Relaxed crystal structures

CuCo3PtCrS8 (Cm), relaxed in r2SCAN:
{"group": "Cm", "cell": {"a": 11.748, "b": 6.84, "c": 6.857, "beta": 124.35}, "sites": [["Cu", "2a", 0, 0, 0], ["Co", "2a", 0.7467, 0, 0.236], ["Cr", "2a", 0.3719, 0, 0.6183], ["Pt", "2a", 0.3726, 0, 0.1159], ["Co", "4b", 0.6242, 0.2525, 0.6183], ["S", "4b", 0.3888, 0.7606, 0.3842], ["S", "2a", 0.6177, 0, 0.8365], ["S", "2a", 0.6186, 0, 0.3916], ["S", "4b", 0.8575, 0.7377, 0.8511], ["S", "2a", 0.1298, 0, 0.4007], ["S", "2a", 0.129, 0, 0.8435]]}

CuFeS2 (I-42d), relaxed in r2SCAN:
{"group": "I-42d", "cell": {"a": 5.262, "c": 10.398}, "sites": [["Cu", "4a", 0, 0, 0], ["Fe", "4b", 0, 0, 0.5], ["S", "8d", 0.2548, 0.25, 0.125]]}
